Relaxed structures: P63/mmc MnSb(10-11) on P63/mmc SrIn2P2(0001)

2 cells of MnSb(10-11) on 4 of SrIn2P2(0001), with [1-210] along [11-20]; the film is strained by +4.9% and −0.4% in the plane and −2.5% along its normal. The learned potential PET-MAD placed the film on the substrate, for up to three pairs of terminations. DFT then relaxed up to 6 Å on each side of the interface, with the rest of the substrate held and the rest of the film rigid, and the same atoms of each slab alone.

The interface (24 In, 16 Mn, 24 P, 16 Sb and 12 Sr atoms), relaxed in r2SCAN+rVV10:
92
Lattice="4.1076 0 0 0 14.2291 0 0 0 50.4" pbc="T T F"
In 2.053 1.188 7.142
In 0 4.745 7.142
In 2.053 8.302 7.142
In 0 11.859 7.142
P 0 2.374 8.354
P 2.054 5.932 8.354
P 0 9.489 8.354
P 2.054 13.046 8.354
Sr 0 0.002 10.281
Sr 2.054 3.559 10.281
Sr 0 7.116 10.281
Sr 2.054 10.674 10.281
P 2.054 1.186 12.264
P 0 4.743 12.264
P 2.054 8.3 12.264
P 0 11.858 12.264
In 0 2.372 13.399
In 2.054 5.929 13.399
In 0 9.486 13.399
In 2.054 13.043 13.399
In 0 2.372 16.177
In 2.054 5.929 16.177
In 0 9.486 16.177
In 2.054 13.043 16.177
P 2.054 1.186 17.312
P 0 4.743 17.312
P 2.054 8.3 17.312
P 0 11.858 17.312
Sr 0 0 19.258
Sr 2.054 3.557 19.258
Sr 0 7.115 19.258
Sr 2.054 10.672 19.258
P 0 2.372 21.204
P 2.054 5.929 21.204
P 0 9.486 21.204
P 2.054 13.043 21.204
In 2.054 1.186 22.339
In 0 4.743 22.339
In 2.054 8.3 22.339
In 0 11.858 22.339
In 2.054 1.186 25.117
In 0 4.743 25.117
In 2.054 8.3 25.117
In 0 11.858 25.117
P 0 2.372 26.252
P 2.054 5.929 26.252
P 0 9.486 26.252
P 2.054 13.043 26.252
Sr 0.004 0.01 28.185
Sr 2.123 3.573 28.192
Sr 4.104 7.125 28.185
Sr 1.985 10.688 28.192
P 2.099 1.244 30.089
P 2.009 8.359 30.088
P 0.183 4.73 30.197
P 3.925 11.845 30.197
In 2.328 6.082 31.232
In 1.78 13.196 31.233
In 0.066 2.23 31.445
In 4.042 9.344 31.444
Mn 0.557 4.763 32.723
Mn 3.554 11.877 32.722
Sb 3.087 0.168 33.91
Sb 1.027 7.283 33.91
Mn 0.825 2.136 34.191
Mn 3.286 9.25 34.19
Sb 2.764 4.074 34.438
Sb 1.348 11.188 34.437
Mn 3.073 6.65 35.706
Mn 1.041 13.764 35.706
Sb 0.996 2.097 36.963
Sb 3.118 9.212 36.963
Mn 3.05 4.022 37.194
Mn 1.064 11.137 37.194
Sb 1.004 5.964 37.462
Sb 3.11 13.079 37.461
Mn 3.084 1.413 38.736
Mn 1.03 8.527 38.736
Sb 3.084 4.014 39.969
Sb 1.03 11.129 39.969
Mn 1.03 5.957 40.216
Mn 3.084 13.072 40.216
Sb 1.03 0.786 40.463
Sb 3.084 7.901 40.463
Mn 1.03 3.387 41.697
Mn 3.084 10.502 41.697
Sb 1.03 5.989 42.93
Sb 3.084 13.103 42.93
Mn 1.03 0.817 43.177
Mn 3.084 7.932 43.177
Sb 3.084 2.761 43.424
Sb 1.03 9.875 43.424

The strained slab of P63/mmc MnSb(10-11) alone (16 Mn and 16 Sb atoms), relaxed in r2SCAN+rVV10:
32
Lattice="4.1076 0 0 0 14.2291 0 0 0 24" pbc="T T F"
Mn 1.037 5.134 6.855
Mn 3.091 12.249 6.855
Sb 3.091 0.516 7.689
Sb 1.037 7.631 7.689
Mn 1.037 2.251 8.174
Mn 3.091 9.365 8.174
Sb 3.091 4.128 8.265
Sb 1.037 11.242 8.265
Mn 3.091 6.779 9.522
Mn 1.037 13.894 9.522
Sb 1.037 2.209 10.913
Sb 3.091 9.324 10.913
Mn 3.091 4.146 11.068
Mn 1.037 11.26 11.068
Sb 1.037 6.091 11.321
Sb 3.091 13.206 11.321
Mn 3.091 1.533 12.617
Mn 1.037 8.648 12.617
Sb 3.091 4.135 13.851
Sb 1.037 11.249 13.851
Mn 1.037 6.078 14.097
Mn 3.091 13.192 14.097
Sb 1.037 0.906 14.344
Sb 3.091 8.021 14.344
Mn 1.037 3.508 15.578
Mn 3.091 10.622 15.578
Sb 1.037 6.109 16.811
Sb 3.091 13.224 16.811
Mn 1.037 0.938 17.058
Mn 3.091 8.053 17.058
Sb 3.091 2.881 17.305
Sb 1.037 9.996 17.305

The interface (24 In, 16 Mn, 24 P, 16 Sb and 12 Sr atoms), relaxed in r2SCAN+rVV10:
92
Lattice="4.1076 0 0 0 14.2291 0 0 0 50.4" pbc="T T F"
In 2.053 1.188 6.582
In 0 4.745 6.582
In 2.053 8.302 6.582
In 0 11.859 6.582
P 0 2.374 7.795
P 2.054 5.932 7.795
P 0 9.489 7.795
P 2.054 13.046 7.795
Sr 0 0.002 9.722
Sr 2.054 3.559 9.722
Sr 0 7.116 9.722
Sr 2.054 10.674 9.722
P 2.054 1.186 11.705
P 0 4.743 11.705
P 2.054 8.3 11.705
P 0 11.858 11.705
In 0 2.372 12.839
In 2.054 5.929 12.839
In 0 9.486 12.839
In 2.054 13.043 12.839
In 0 2.372 15.618
In 2.054 5.929 15.618
In 0 9.486 15.618
In 2.054 13.043 15.618
P 2.054 1.186 16.753
P 0 4.743 16.753
P 2.054 8.3 16.753
P 0 11.858 16.753
Sr 0 0 18.699
Sr 2.054 3.557 18.699
Sr 0 7.115 18.699
Sr 2.054 10.672 18.699
P 0 2.372 20.645
P 2.054 5.929 20.645
P 0 9.486 20.645
P 2.054 13.043 20.645
In 2.054 1.186 21.779
In 0 4.743 21.779
In 2.054 8.3 21.779
In 0 11.858 21.779
In 2.054 1.186 24.558
In 0 4.743 24.558
In 2.054 8.3 24.558
In 0 11.858 24.558
P 0 2.372 25.693
P 2.054 5.929 25.693
P 0 9.486 25.693
P 2.054 13.043 25.693
Sr 0.045 0.012 27.64
Sr 2.017 3.574 27.638
Sr 4.064 7.126 27.639
Sr 2.092 10.689 27.637
P 2.133 1.234 29.519
P 1.977 8.348 29.518
P 4.01 4.734 29.68
P 0.1 11.847 29.68
In 1.937 5.987 30.674
In 2.173 13.101 30.676
In 0.079 2.314 30.821
In 4.03 9.427 30.82
Sb 1.229 7.04 33.223
Sb 2.891 14.153 33.222
Mn 0.811 1.874 33.481
Mn 3.308 8.989 33.481
Sb 2.895 3.676 33.633
Sb 1.223 10.79 33.632
Mn 3.215 6.168 34.886
Mn 0.907 13.283 34.886
Sb 1.016 1.623 36.189
Sb 3.107 8.738 36.189
Mn 3.11 3.545 36.38
Mn 1.014 10.659 36.38
Sb 1.095 5.477 36.661
Sb 3.028 12.591 36.661
Mn 3.078 0.944 37.931
Mn 1.046 8.059 37.931
Sb 3.089 3.512 39.17
Sb 1.035 10.627 39.17
Mn 1.035 5.455 39.417
Mn 3.089 12.57 39.417
Sb 1.035 0.284 39.663
Sb 3.089 7.398 39.663
Mn 1.035 2.885 40.897
Mn 3.089 10 40.897
Sb 1.035 5.487 42.131
Sb 3.089 12.601 42.131
Mn 1.035 0.315 42.377
Mn 3.089 7.43 42.377
Sb 3.089 2.258 42.624
Sb 1.035 9.373 42.624
Mn 3.089 4.86 43.858
Mn 1.035 11.974 43.858

The strained slab of P63/mmc MnSb(10-11) alone (16 Mn and 16 Sb atoms), relaxed in r2SCAN+rVV10:
32
Lattice="4.1076 0 0 0 14.2291 0 0 0 24" pbc="T T F"
Sb 3.093 0.217 6.609
Sb 1.039 7.332 6.609
Mn 1.039 2.037 7.015
Mn 3.093 9.151 7.015
Sb 3.093 3.821 7.076
Sb 1.039 10.936 7.076
Mn 3.093 6.414 8.258
Mn 1.039 13.528 8.258
Sb 1.039 1.834 9.703
Sb 3.093 8.949 9.703
Mn 3.093 3.781 9.819
Mn 1.039 10.896 9.819
Sb 1.039 5.723 10.057
Sb 3.093 12.838 10.057
Mn 3.093 1.147 11.408
Mn 1.039 8.261 11.408
Sb 3.093 3.73 12.617
Sb 1.039 10.845 12.617
Mn 1.039 5.673 12.864
Mn 3.093 12.788 12.864
Sb 1.039 0.502 13.11
Sb 3.093 7.616 13.11
Mn 1.039 3.103 14.344
Mn 3.093 10.218 14.344
Sb 1.039 5.705 15.578
Sb 3.093 12.819 15.578
Mn 1.039 0.533 15.824
Mn 3.093 7.648 15.824
Sb 3.093 2.476 16.071
Sb 1.039 9.591 16.071
Mn 3.093 5.078 17.305
Mn 1.039 12.192 17.305
